Relaxed structures from a DFT study of one triplet O2 molecule in fluorosilicate glass (SiOF) with 7% F (modelled as Si36F8O68)

They can include metastable forms, forms that only their symmetry keeps from distorting, and reference structures, such as a clean host or a free molecule. Many lattices were held, and may come from another functional. Learned potentials proposed many of the starting structures, and made any amorphous part.

A cell of the film with one added O2 (8 F, 70 O and 36 Si atoms, net moment 2 μB), relaxed in r2SCAN+rVV10:
114
Lattice="11.8931 -0.1358 -0.2051 -0.1372 11.8298 0.1637 -0.206 0.1629 12.0272" pbc="T T T"
F 10.082 0.405 0.008
O 5.902 3.299 0.063
O 11.124 3.761 0.186
Si 0.67 3.204 0.648
O 0.481 1.608 0.807
F 3.159 11.796 0.786
O 7.128 8.041 0.869
O 6.153 5.611 1.287
O 2.327 7.02 1.314
Si 5.611 4.091 1.438
O 4.025 4.073 1.79
O 1.347 3.857 1.941
Si 6.553 7.017 1.968
Si 3.345 11.444 2.309
O 4.261 10.118 2.419
O 6.437 3.363 2.619
O 5.212 7.653 2.594
F 9.85 2.023 2.752
Si 2.714 4.103 2.756
O 9.644 4.792 2.773
O 4.178 0.885 2.867
Si 2.055 6.981 2.902
O 1.913 11.135 2.955
O 11.679 0.326 3.124
O 7.656 6.804 3.13
O 10.788 4.633 3.18
O 0.477 7.189 3.178
Si 4.358 8.788 3.339
O 11.68 9.566 3.37
O 2.584 5.554 3.461
O 2.886 8.179 3.625
Si 10.542 1.162 3.879
O 2.795 2.925 3.861
Si 11.549 8.062 3.935
Si 0.6 11.053 3.873
O 9.997 7.65 4.007
Si 3.859 1.755 4.206
Si 6.572 3.023 4.179
O 7.67 1.885 4.424
Si 8.456 7.408 4.4
O 9.491 0.137 4.582
O 5.08 9.168 4.736
O 5.18 2.472 4.763
O 7.744 8.788 4.835
O 6.782 11.188 4.856
O 11.169 2.139 4.983
O 6.995 4.341 4.994
Si 7.999 0.482 5.12
O 3.32 0.758 5.332
Si 6.493 9.67 5.316
O 0.986 11.171 5.447
O 0.39 8.156 5.571
F 9.494 4.092 5.739
O 8.376 6.413 5.678
Si 8.134 4.858 6.001
Si 2.053 0.297 6.214
O 0.578 4.145 6.495
Si 0.038 2.617 6.561
O 7.945 0.616 6.723
O 1.289 1.614 6.72
F 6.385 9.599 6.893
Si 0.255 8.11 7.165
O 10.753 8.712 7.356
O 7.74 4.513 7.516
O 2.705 5.445 7.473
O 10.974 2.298 7.637
Si 1.097 5.176 7.615
O 0.269 6.557 7.584
O 2.469 11.307 7.633
F 11.287 11.196 7.785
O 1.481 8.858 7.904
Si 8.229 0.024 8.19
O 5.212 4.745 8.151
O 8.876 10.428 8.22
Si 10.408 9.958 8.311
Si 3.875 5.521 8.601
Si 2.297 10.067 8.624
Si 6.705 4.589 8.749
F 9.368 6.822 8.719
O 4.284 7.046 8.886
O 9.119 1.082 9.013
O 3.762 9.558 9.046
Si 10.41 2.043 9.109
O 0.857 4.508 9.077
O 6.732 11.66 9.195
O 6.777 3.267 9.673
O 7.132 5.875 9.652
O 9.975 3.45 9.784
O 10.855 9.663 9.83
Si 4.231 8.284 9.912
O 3.295 4.862 9.976
Si 8.521 6.618 10.04
O 1.496 10.501 9.959
O 11.453 1.283 10.104
Si 1.733 4.779 10.41
O 5.667 8.525 10.566
O 8.235 8.071 10.661
Si 6.416 11.646 10.783
Si 0.303 10.02 10.929
O 9.38 5.693 11.044
F 4.865 11.391 10.953
O 1.263 6.183 11.065
O 3.179 7.994 11.104
Si 6.922 2.831 11.236
Si 9.654 4.107 11.233
O 6.895 1.221 11.322
O 1.479 3.584 11.436
Si 7.003 8.811 11.408
O 7.216 10.417 11.479
Si 11.4 0.659 11.603
O 0.683 8.657 11.694
O 8.322 3.401 11.829
Si 1.812 7.51 11.801
O 0.008 11.156 12.034

A cell of the film with one added O2 (8 F, 70 O and 36 Si atoms, net moment 2 μB), relaxed in r2SCAN+rVV10:
114
Lattice="11.8931 -0.1358 -0.2051 -0.1372 11.8298 0.1637 -0.206 0.1629 12.0272" pbc="T T T"
F 10.071 0.435 -0.009
O 5.875 3.305 0.046
O 11.088 3.774 0.191
Si 0.636 3.231 0.662
O 0.464 1.632 0.818
F 3.155 11.778 0.793
O 7.121 8.015 0.853
O 6.085 5.614 1.291
O 2.315 7.039 1.327
Si 5.565 4.085 1.425
O 3.976 4.04 1.768
O 1.29 3.898 1.96
Si 6.555 7.001 1.967
O 8.855 10.299 2.172
O 8.089 11.255 2.156
Si 3.331 11.444 2.321
O 4.239 10.115 2.448
O 6.392 3.357 2.606
O 5.262 7.679 2.648
F 9.847 2.127 2.823
Si 2.679 4.096 2.752
O 4.174 0.885 2.869
Si 2.06 6.973 2.918
O 1.888 11.172 2.962
O 11.601 0.309 3.085
O 7.702 6.734 3.081
O 0.483 7.159 3.215
Si 4.362 8.79 3.374
O 11.696 9.552 3.36
O 2.605 5.547 3.463
O 2.896 8.163 3.645
O 2.737 2.901 3.841
Si 10.54 1.197 3.896
Si 11.553 8.057 3.943
Si 0.561 11.072 3.86
O 10 7.646 3.999
Si 3.822 1.755 4.2
Si 6.521 3.016 4.166
O 7.589 1.85 4.401
Si 8.462 7.363 4.368
O 9.49 0.2 4.637
O 5.119 2.509 4.762
O 7.703 8.721 4.792
O 5.057 9.185 4.78
O 6.813 11.144 4.923
O 11.251 2.132 4.981
O 6.971 4.328 4.977
Si 7.98 0.493 5.149
O 3.294 0.751 5.325
Si 6.498 9.624 5.343
O 0.924 11.227 5.439
O 8.397 6.37 5.649
O 0.374 8.178 5.59
F 9.46 4.021 5.704
Si 8.122 4.822 5.98
Si 2.03 0.302 6.218
O 0.583 4.15 6.515
Si 0.061 2.619 6.584
O 7.918 0.673 6.749
O 1.313 1.623 6.783
F 6.427 9.502 6.92
Si 0.229 8.113 7.181
O 10.732 8.724 7.373
O 7.721 4.497 7.498
O 2.686 5.47 7.492
O 10.962 2.302 7.635
Si 1.081 5.19 7.634
O 0.232 6.557 7.587
O 2.451 11.274 7.606
F 11.286 11.207 7.789
O 1.458 8.84 7.936
O 5.192 4.747 8.149
Si 8.218 0.052 8.201
O 8.867 10.459 8.208
Si 10.395 9.98 8.317
Si 3.861 5.529 8.614
Si 2.279 10.061 8.627
Si 6.689 4.582 8.734
F 9.353 6.814 8.7
O 4.275 7.05 8.902
O 9.117 1.092 9.035
Si 10.405 2.059 9.113
O 0.841 4.524 9.097
O 3.745 9.561 9.051
O 6.723 11.67 9.205
O 7.12 5.87 9.633
O 6.758 3.26 9.661
O 9.961 3.466 9.779
O 10.837 9.692 9.84
Si 4.217 8.292 9.921
O 3.281 4.867 9.989
Si 8.505 6.621 10.021
O 1.481 10.519 9.958
O 11.459 1.311 10.106
Si 1.72 4.798 10.427
O 8.22 8.076 10.634
O 5.654 8.535 10.566
Si 6.405 11.647 10.791
Si 0.29 10.042 10.934
O 9.359 5.706 11.037
F 4.856 11.387 10.961
O 1.254 6.207 11.074
O 3.17 8.012 11.12
Si 6.898 2.834 11.228
Si 9.628 4.119 11.227
O 6.879 1.223 11.331
Si 6.994 8.808 11.401
O 1.459 3.612 11.461
O 7.208 10.413 11.478
Si 11.396 0.685 11.604
O 0.673 8.68 11.701
O 8.295 3.413 11.818
Si 1.801 7.532 11.814
O 0.001 11.181 12.038

A cell of the film with one added O2 (8 F, 70 O and 36 Si atoms, net moment 2 μB), relaxed in r2SCAN+rVV10:
114
Lattice="11.8931 -0.1358 -0.2051 -0.1372 11.8298 0.1637 -0.206 0.1629 12.0272" pbc="T T T"
F 10.09 0.35 -0.022
O 5.896 3.236 0.012
O 11.113 3.708 0.144
Si 0.66 3.163 0.615
F 3.17 11.725 0.74
O 0.486 1.565 0.77
O 7.155 7.958 0.828
O 6.119 5.549 1.242
O 2.327 6.96 1.285
Si 5.588 4.024 1.386
O 3.999 3.99 1.725
O 1.315 3.826 1.914
Si 6.578 6.935 1.929
Si 3.349 11.375 2.265
O 4.252 10.041 2.377
O 6.408 3.302 2.575
O 5.273 7.604 2.597
Si 2.702 4.031 2.709
O 4.195 0.809 2.822
F 9.887 2.078 2.768
Si 2.072 6.904 2.876
O 1.909 11.095 2.909
O 11.638 0.256 3.036
O 7.715 6.668 3.053
O 0.495 7.096 3.175
Si 4.375 8.723 3.313
O 11.701 9.491 3.308
O 2.614 5.479 3.427
O 2.91 8.097 3.595
Si 10.563 1.134 3.839
O 2.769 2.833 3.794
Si 0.581 11.004 3.807
Si 11.567 7.998 3.902
O 10.015 7.581 3.969
Si 6.541 2.961 4.135
Si 3.846 1.68 4.154
Si 8.474 7.309 4.334
O 7.629 1.814 4.374
O 9.5 0.125 4.545
O 5.146 2.425 4.724
O 7.722 8.677 4.736
O 5.072 9.131 4.715
O 6.821 11.102 4.814
O 11.254 2.056 4.949
O 6.976 4.276 4.949
Si 8 0.428 5.079
O 3.309 0.674 5.272
Si 6.511 9.587 5.266
O 0.942 11.149 5.386
O 0.398 8.129 5.544
O 8.395 6.326 5.622
F 9.477 3.987 5.656
Si 8.133 4.774 5.945
Si 2.048 0.222 6.166
Si 0.082 2.543 6.543
O 0.619 4.069 6.468
O 7.937 0.561 6.684
O 1.33 1.54 6.737
F 6.443 9.5 6.844
Si 0.254 8.041 7.136
O 10.76 8.65 7.336
O 2.712 5.411 7.449
O 7.744 4.438 7.463
O 0.251 6.479 7.52
O 10.989 2.238 7.599
Si 1.108 5.118 7.582
O 2.466 11.185 7.55
F 11.302 11.135 7.748
O 1.486 8.752 7.902
O 4.373 1.711 8.106
O 5.214 4.692 8.112
O 8.889 10.377 8.175
Si 10.418 9.905 8.28
Si 8.096 11.798 8.312
Si 3.885 5.476 8.574
Si 2.3 9.983 8.585
Si 6.71 4.527 8.698
F 9.378 6.754 8.669
O 4.306 6.996 8.86
O 9.123 1.029 8.968
O 0.866 4.458 9.047
O 3.769 9.5 9.02
Si 10.414 1.989 9.068
O 3.845 1.832 9.205
O 6.744 11.589 9.163
O 6.78 3.205 9.625
O 7.14 5.815 9.596
O 9.973 3.396 9.737
O 10.859 9.619 9.803
Si 4.243 8.231 9.889
O 1.499 10.451 9.91
O 3.301 4.825 9.951
Si 8.527 6.56 9.987
O 11.454 1.233 10.069
Si 1.739 4.736 10.381
O 5.676 8.474 10.544
O 8.243 8.014 10.604
Si 6.431 11.577 10.751
Si 0.313 9.975 10.893
F 4.883 11.309 10.926
O 9.377 5.637 10.999
O 1.261 6.142 11.029
O 3.19 7.937 11.08
Si 6.918 2.77 11.189
Si 9.648 4.051 11.187
O 6.897 1.16 11.279
O 1.482 3.546 11.412
Si 7.021 8.748 11.375
O 7.238 10.354 11.453
Si 11.408 0.612 11.57
O 0.698 8.615 11.664
O 8.316 3.344 11.782
Si 1.819 7.461 11.773
O 0.026 11.113 11.997

A cell of the film with one added O2 (8 F, 70 O and 36 Si atoms, net moment 2 μB), relaxed in r2SCAN+rVV10:
114
Lattice="11.8931 -0.1358 -0.2051 -0.1372 11.8298 0.1637 -0.206 0.1629 12.0272" pbc="T T T"
F 9.976 0.484 0.012
O 5.84 3.223 -0.002
O 11.064 3.842 0.188
O 7.362 7.816 0.642
Si 0.597 3.261 0.671
O 0.381 1.666 0.812
F 3.023 11.639 0.954
O 6.203 5.481 1.256
O 2.462 7.043 1.327
Si 5.563 3.999 1.385
O 3.97 4.025 1.718
Si 6.688 6.918 1.798
O 1.278 3.89 1.978
O 5.351 7.69 2.254
Si 3.314 11.343 2.475
O 6.324 3.207 2.569
O 4.367 10.127 2.558
Si 2.692 4.079 2.731
F 9.912 2.082 2.763
Si 2.24 6.983 2.923
O 4.099 0.831 2.978
O 7.765 6.746 2.998
O 11.731 0.337 3.168
O 0.695 7.299 3.208
O 1.935 10.947 3.199
Si 4.611 8.693 3.26
O 2.664 5.52 3.456
O 11.588 9.565 3.58
O 3.182 8.066 3.67
Si 10.606 1.227 3.895
O 2.757 2.919 3.851
O 10.201 7.312 3.943
Si 11.653 8.004 4.002
Si 0.563 11.035 4.039
Si 6.504 2.95 4.139
Si 3.787 1.754 4.278
Si 8.627 7.29 4.258
O 7.603 1.816 4.391
O 9.565 0.228 4.644
O 5.559 8.839 4.553
O 8.195 8.805 4.601
O 5.13 2.45 4.81
O 6.947 11.069 4.848
O 6.958 4.311 4.863
O 11.236 2.238 4.962
Si 8.037 0.466 5.128
Si 6.871 9.5 5.185
O 3.206 0.833 5.444
O 8.329 6.379 5.571
O 0.873 11.263 5.624
F 9.421 4.05 5.669
O 0.452 8.105 5.662
Si 8.062 4.829 5.907
O 3.538 9.708 6.079
Si 1.949 0.415 6.363
O 4.464 10.423 6.439
Si -0.026 2.735 6.598
O 0.453 4.282 6.563
O 7.909 0.61 6.727
O 1.242 1.773 6.834
F 6.836 9.261 6.75
Si 0.245 8.182 7.25
O 7.622 4.486 7.409
O 10.729 8.799 7.36
O 2.638 5.491 7.512
O 10.857 2.348 7.622
Si 1.032 5.259 7.701
O 0.246 6.66 7.765
O 2.337 11.486 7.833
F 11.298 11.26 7.926
O 1.425 8.988 7.998
Si 8.189 0.057 8.21
O 5.13 4.762 8.165
O 8.89 10.494 8.297
Si 10.41 10.002 8.381
Si 3.821 5.579 8.623
F 9.385 6.676 8.573
Si 6.645 4.575 8.689
Si 2.242 10.178 8.748
O 4.242 7.113 8.854
O 9.018 1.165 9.03
Si 10.331 2.097 9.111
O 0.815 4.546 9.144
O 3.729 9.65 9.081
O 6.684 11.634 9.194
O 6.743 3.254 9.618
O 7.118 5.862 9.563
O 9.933 3.517 9.777
Si 8.516 6.615 9.893
Si 4.194 8.34 9.899
O 10.871 9.617 9.877
O 3.251 4.957 10.022
O 11.364 1.318 10.107
O 1.49 10.542 10.127
O 8.225 8.131 10.348
Si 1.695 4.838 10.47
O 5.634 8.539 10.559
Si 6.422 11.625 10.796
O 9.331 5.768 11.002
Si 0.264 10.039 11.04
F 4.878 11.391 11.041
O 1.212 6.233 11.141
O 3.123 8.043 11.066
Si 6.899 2.822 11.183
Si 9.602 4.182 11.219
O 6.942 1.211 11.29
Si 7.054 8.774 11.271
O 1.443 3.633 11.486
O 7.237 10.378 11.456
Si 11.299 0.712 11.617
O 8.262 3.467 11.792
O 0.674 8.704 11.845
Si 1.812 7.554 11.852
O -0.124 11.197 12.091

A cell of the film with one added O2 (8 F, 70 O and 36 Si atoms, net moment 2 μB), relaxed in r2SCAN+rVV10:
114
Lattice="12.0532 0.0236 -0.2607 0.0233 12.0602 -0.1696 -0.2632 -0.1715 11.6149" pbc="T T T"
O 5.681 3.717 -0.17
Si 4.083 11.301 -0.076
O 10.881 2.592 0.092
O 3.185 7.336 0.062
O 8.95 0.845 0.444
O 0.038 11.352 0.355
O 11.089 8.463 0.462
O 5.584 11.082 0.515
O 7.095 7.159 0.644
O 3.517 2.581 0.908
Si 4.677 3.71 1.082
O 3.134 0.028 1.158
Si 9.875 1.938 1.194
O 3.991 5.138 1.246
Si 3.342 6.586 1.476
O 8.857 3.011 1.84
Si 2.938 1.439 1.905
Si 10.675 8.407 2.018
Si 6.077 11.259 2.034
O 1.856 6.506 2.081
Si 7.859 7.041 2.065
O 1.384 1.653 2.236
O 8.394 5.532 2.225
O 9.11 8.052 2.157
F 7.446 10.5 2.215
O 10.803 1.297 2.332
O 5.525 3.307 2.418
O 4.3 7.35 2.539
O 6.268 0.755 2.574
O 10.992 9.863 2.646
O 11.55 7.255 2.746
Si 8.896 4.195 2.936
O 4.924 10.61 2.943
Si 0.206 1.338 3.291
O 3.832 1.499 3.279
Si 5.401 1.936 3.283
O 6.821 7.338 3.263
O 10.412 4.342 3.447
Si 0.932 6.596 3.39
Si 5.308 7.331 3.807
O 0.445 11.932 3.76
Si 11.507 10.732 3.905
O 0.807 5.089 3.956
O 7.975 3.838 4.219
O 2.717 9.832 4.234
Si 11.761 4.087 4.277
Si 4.312 10.071 4.319
O 0.192 2.531 4.39
O 1.621 7.493 4.543
O 5.03 8.666 4.678
O 10.229 11.372 4.651
O 6.02 2.168 4.758
O 5.056 6.083 4.821
O 8.572 1.376 4.976
Si 7.532 2.602 5.142
Si 1.691 8.98 5.171
O 0.264 9.726 5.156
F 7.453 10.019 5.532
O 4.594 11.151 5.474
Si 9.593 0.425 5.792
O 11.537 4.446 5.84
F 11.335 7.036 6.042
F 10.741 1.325 6.401
Si 4.783 5.891 6.406
O 3.674 4.71 6.639
F 7.542 3.027 6.663
O 2.186 8.895 6.704
Si 11.868 5.728 6.761
O 8.867 11.759 6.845
Si 7.673 10.686 6.955
O 4.188 7.229 7.072
Si 4.771 11.184 7.072
O 6.144 5.52 7.178
O 1.4 5.903 7.263
O 6.334 11.479 7.383
Si 3.409 8.493 7.68
O 3.804 0.296 7.808
Si 2.511 4.835 7.754
O 4.419 9.759 7.751
O 8.054 9.512 7.992
O 1.72 3.468 8.083
O 8.513 5.54 8.228
O 11.151 5.554 8.175
Si 6.944 5.319 8.561
F 3.215 5.322 9.094
Si 9.854 5.511 9.119
O 11.712 2.435 9.23
O 6.669 3.85 9.168
O 2.909 8.15 9.173
Si 3.608 0.974 9.256
O 4.517 2.309 9.323
Si 1.229 2.718 9.433
O 2.06 1.35 9.525
O 9.27 1.557 9.643
Si 8.426 9.735 9.56
O 6.543 6.403 9.684
O 9.992 9.415 9.819
O 8.065 11.273 9.858
O 9.853 4.153 9.972
Si 10.379 2.64 10.115
Si 5.861 2.807 10.079
O 9.925 6.774 10.125
F 0.128 8.046 10.161
O 4.043 -0.097 10.363
O 6.762 1.505 10.407
Si 8.17 0.73 10.518
Si 10.718 8.136 10.493
O 7.598 8.729 10.487
F 1.548 3.677 10.658
O 5.076 8.247 10.706
Si 3.469 8.298 10.682
Si 6.521 7.571 10.787
O 0.15 11.616 10.888
O 3.05 9.753 11.246

A cell of the film with one added O2 (8 F, 70 O and 36 Si atoms, net moment 2 μB), relaxed in r2SCAN+rVV10:
114
Lattice="12.0532 0.0236 -0.2607 0.0233 12.0602 -0.1696 -0.2632 -0.1715 11.6149" pbc="T T T"
O 5.669 3.712 -0.172
Si 4.079 11.294 -0.073
O 10.873 2.598 0.103
O 3.204 7.327 0.061
O 8.943 0.847 0.448
O 11.08 8.502 0.457
O 5.577 11.07 0.522
O 7.087 7.17 0.644
O 3.508 2.576 0.914
Si 4.672 3.702 1.086
O 3.127 0.021 1.159
Si 9.87 1.935 1.202
O 3.99 5.131 1.259
Si 3.347 6.582 1.478
Si 2.933 1.429 1.91
O 8.857 3.005 1.859
Si 10.67 8.421 2.014
Si 6.072 11.25 2.039
O 1.857 6.512 2.072
Si 7.854 7.044 2.062
O 1.382 1.642 2.249
O 8.381 5.53 2.219
O 9.109 8.05 2.152
F 7.439 10.485 2.22
O 10.804 1.276 2.326
O 5.525 3.295 2.416
O 4.301 7.348 2.544
O 6.27 0.745 2.576
O 11.551 7.264 2.728
O 10.977 9.872 2.658
Si 8.884 4.2 2.943
O 4.918 10.61 2.953
Si 0.199 1.333 3.301
O 3.832 1.487 3.281
Si 5.401 1.926 3.283
O 6.822 7.342 3.266
Si 0.927 6.595 3.377
O 10.395 4.359 3.464
Si 5.309 7.331 3.812
O 0.436 11.934 3.784
O 0.797 5.087 3.935
Si 11.498 10.732 3.923
O 7.957 3.847 4.224
O 2.709 9.819 4.232
Si 11.752 4.095 4.277
Si 4.303 10.067 4.326
O 0.172 2.535 4.389
O 1.612 7.482 4.542
O 5.027 8.665 4.684
O 10.225 11.371 4.68
O 6.018 2.16 4.759
O 5.059 6.081 4.825
O 8.578 1.387 4.971
Si 7.526 2.604 5.143
Si 1.684 8.968 5.17
O 0.257 9.715 5.16
F 7.431 10.049 5.531
O 4.569 11.148 5.484
Si 9.586 0.436 5.804
O 11.55 4.458 5.843
F 11.348 7.048 6.06
F 10.73 1.34 6.415
Si 4.785 5.889 6.409
O 3.674 4.707 6.642
F 7.534 3.023 6.665
O 2.18 8.88 6.701
Si 11.876 5.734 6.773
O 8.839 11.785 6.855
Si 7.65 10.706 6.959
O 4.191 7.227 7.075
Si 4.745 11.184 7.082
O 6.145 5.517 7.181
O 1.408 5.904 7.282
O 6.306 11.489 7.393
Si 3.402 8.486 7.682
O 3.768 0.29 7.818
Si 2.519 4.831 7.764
O 4.402 9.758 7.76
O 8.04 9.525 7.985
O 1.724 3.466 8.097
O 8.514 5.541 8.232
O 11.152 5.555 8.183
O 0.033 11.089 8.157
Si 6.945 5.318 8.564
O 0.895 10.678 8.923
F 3.232 5.313 9.102
Si 9.854 5.517 9.126
O 11.711 2.438 9.246
O 6.668 3.85 9.173
O 2.902 8.135 9.175
Si 3.599 0.974 9.269
O 4.518 2.303 9.315
Si 1.227 2.731 9.453
O 2.059 1.365 9.567
O 9.267 1.564 9.649
Si 8.427 9.74 9.55
O 6.545 6.403 9.687
O 9.995 9.418 9.797
O 8.067 11.276 9.858
O 9.852 4.16 9.982
Si 10.375 2.647 10.126
Si 5.857 2.805 10.079
O 9.922 6.78 10.134
F 0.127 8.033 10.163
O 4.045 -0.098 10.37
O 6.759 1.504 10.409
Si 8.168 0.733 10.52
Si 10.716 8.145 10.49
O 7.607 8.729 10.482
F 1.535 3.705 10.669
Si 3.473 8.294 10.678
O 5.08 8.258 10.688
Si 6.524 7.577 10.782
O 3.048 9.747 11.242

A cell of the film with one added O2 (8 F, 70 O and 36 Si atoms, net moment 2 μB), relaxed in r2SCAN+rVV10:
114
Lattice="12.0532 0.0236 -0.2607 0.0233 12.0602 -0.1696 -0.2632 -0.1715 11.6149" pbc="T T T"
Si 4.095 11.271 -0.073
O 3.205 7.314 0.041
O 10.9 2.602 0.132
O 11.084 8.532 0.442
O 8.939 0.883 0.465
O 5.582 11.02 0.537
O 7.103 7.13 0.599
O 3.485 2.553 0.907
Si 4.633 3.696 1.08
O 3.136 -0.008 1.156
Si 9.878 1.957 1.225
O 3.932 5.113 1.271
Si 3.313 6.578 1.464
Si 2.921 1.401 1.904
O 8.884 3.047 1.878
O 1.81 6.543 2.03
Si 7.846 7.057 2.034
Si 10.651 8.441 1.993
O 9.084 8.085 2.096
Si 6.07 11.244 2.052
O 1.368 1.595 2.247
O 8.401 5.563 2.262
F 7.442 10.497 2.261
O 10.791 1.281 2.355
O 5.497 3.292 2.405
O 6.254 0.75 2.549
O 4.259 7.339 2.539
O 11.51 7.27 2.715
O 10.963 9.88 2.663
Si 8.881 4.223 2.984
O 4.913 10.623 2.975
O 6.786 7.38 3.207
Si 0.192 1.328 3.318
O 3.816 1.473 3.276
Si 5.382 1.921 3.269
Si 0.894 6.605 3.346
O 10.367 4.365 3.572
Si 5.288 7.335 3.79
O 0.409 11.936 3.824
O 0.778 5.09 3.885
Si 11.475 10.724 3.942
O 7.908 3.854 4.225
O 2.69 9.822 4.228
Si 11.772 4.104 4.299
Si 4.284 10.068 4.336
O 0.191 2.546 4.388
O 1.591 7.481 4.511
O 5.997 2.141 4.747
O 5.002 8.658 4.678
O 10.193 11.343 4.704
O 5.075 6.077 4.802
O 8.569 1.393 4.939
Si 7.501 2.595 5.133
O 9.168 8.052 5.12
Si 1.67 8.958 5.16
O 0.242 9.704 5.17
F 7.346 10.115 5.548
O 4.539 11.141 5.504
O 8.66 7.026 5.553
Si 9.557 0.439 5.794
O 11.659 4.47 5.871
F 11.497 7.065 6.127
F 10.713 1.335 6.396
Si 4.827 5.877 6.391
O 3.738 4.678 6.649
F 7.51 2.986 6.663
O 2.189 8.845 6.683
O 8.787 11.833 6.856
Si 7.6 10.755 6.979
O 6.206 5.524 7.139
Si -0.077 5.704 7.088
O 4.221 7.206 7.067
Si 4.706 11.179 7.102
O 1.503 5.881 7.37
O 6.256 11.524 7.434
Si 3.409 8.454 7.667
O 3.705 0.262 7.845
Si 2.612 4.787 7.803
O 4.396 9.738 7.763
O 8.012 9.568 7.991
O 1.799 3.431 8.133
O 8.564 5.492 8.225
O 11.206 5.541 8.21
Si 6.983 5.323 8.536
F 3.366 5.245 9.128
Si 9.892 5.521 9.135
O 6.648 3.879 9.171
O 2.904 8.097 9.156
Si 3.599 0.964 9.294
O 4.526 2.289 9.294
O 11.735 2.46 9.27
Si 1.256 2.729 9.492
O 2.068 1.353 9.645
O 6.604 6.447 9.624
Si 8.416 9.778 9.555
O 9.281 1.604 9.672
O 9.985 9.452 9.785
O 8.071 11.318 9.865
O 9.898 4.192 10.036
Si 5.844 2.826 10.073
O 9.93 6.816 10.104
F 0.128 8.086 10.145
Si 10.402 2.67 10.158
O 4.089 -0.096 10.389
O 6.767 1.546 10.423
Si 8.174 0.773 10.534
Si 10.717 8.182 10.473
O 7.6 8.771 10.496
F 1.557 3.73 10.689
O 5.084 8.232 10.668
Si 3.478 8.274 10.655
Si 6.541 7.584 10.755
O 3.058 9.735 11.206
O 5.358 3.557 11.429

A cell of the film with one added O2 (8 F, 70 O and 36 Si atoms, net moment 2 μB), relaxed in r2SCAN+rVV10:
114
Lattice="12.0532 0.0236 -0.2607 0.0233 12.0602 -0.1696 -0.2632 -0.1715 11.6149" pbc="T T T"
O 5.734 3.701 -0.12
Si 4.103 11.317 -0.034
O 10.841 2.609 0.08
O 3.181 7.373 0.083
O 8.913 0.851 0.419
O 11.092 8.46 0.471
O 5.598 11.071 0.561
O 7.065 7.168 0.658
O 3.536 2.592 0.924
Si 4.693 3.725 1.103
O 3.154 0.035 1.207
Si 9.845 1.932 1.176
O 4.009 5.159 1.217
Si 3.346 6.596 1.481
Si 2.937 1.459 1.922
O 8.841 2.991 1.863
Si 10.666 8.394 2.023
O 1.862 6.488 2.087
Si 7.835 7.029 2.074
Si 6.086 11.29 2.077
O 1.375 1.674 2.213
O 8.33 5.505 2.23
O 9.107 8.014 2.156
O 10.792 1.254 2.276
F 7.471 10.566 2.276
O 5.504 3.348 2.469
O 6.236 0.796 2.594
O 4.293 7.354 2.557
O 10.951 9.857 2.651
O 11.559 7.258 2.753
Si 8.87 4.186 2.947
O 4.943 10.632 2.991
Si 0.185 1.327 3.247
O 3.801 1.537 3.315
Si 5.372 1.969 3.321
O 6.813 7.348 3.28
O 10.388 4.38 3.437
Si 0.936 6.589 3.395
O 0.447 11.914 3.693
Si 5.3 7.337 3.827
Si 11.508 10.732 3.886
O 0.796 5.082 3.958
O 7.975 3.815 4.245
O 2.718 9.837 4.239
O 0.127 2.52 4.346
Si 11.734 4.085 4.26
Si 4.311 10.079 4.35
O 1.633 7.488 4.545
O 5.024 8.669 4.703
O 10.264 11.412 4.651
O 5.99 2.186 4.798
O 5.045 6.086 4.836
O 8.517 1.334 4.998
O 0.262 9.718 5.131
Si 7.513 2.589 5.171
Si 1.692 8.978 5.17
F 7.499 9.961 5.529
O 4.571 11.152 5.516
Si 9.585 0.425 5.803
O 11.524 4.422 5.831
F 11.335 7.017 5.996
O 1.89 1.074 6.096
F 10.679 1.387 6.418
Si 4.77 5.89 6.42
O 1.285 0.187 6.684
F 7.547 3.017 6.691
O 3.669 4.701 6.656
Si 11.858 5.716 6.737
O 2.182 8.902 6.706
O 8.905 11.706 6.851
Si 7.712 10.631 6.951
O 4.168 7.224 7.089
Si 4.802 11.168 7.107
O 6.133 5.525 7.189
O 1.389 5.887 7.246
O 6.376 11.427 7.373
Si 3.397 8.495 7.693
Si 2.498 4.829 7.761
O 4.418 9.751 7.78
O 3.9 0.306 7.878
O 8.08 9.464 8
O 1.712 3.462 8.101
O 8.501 5.569 8.229
O 11.137 5.573 8.151
Si 6.936 5.337 8.571
F 3.185 5.335 9.103
Si 9.849 5.521 9.106
O 11.716 2.41 9.241
O 6.671 3.871 9.189
O 2.891 8.161 9.187
Si 3.636 0.997 9.305
O 4.493 2.367 9.368
Si 1.232 2.701 9.448
O 2.07 1.335 9.534
O 9.264 1.548 9.618
Si 8.437 9.721 9.567
O 6.531 6.419 9.693
O 10.003 9.412 9.835
O 8.066 11.262 9.835
O 9.85 4.147 9.932
Si 10.367 2.636 10.097
Si 5.867 2.824 10.097
O 9.933 6.768 10.132
F 0.137 8.03 10.171
O 4.081 -0.043 10.434
O 6.751 1.495 10.357
Si 8.158 0.724 10.485
Si 10.727 8.128 10.503
O 7.606 8.729 10.508
F 1.545 3.656 10.677
Si 3.464 8.323 10.69
O 5.071 8.27 10.702
Si 6.512 7.584 10.798
O 3.059 9.786 11.245
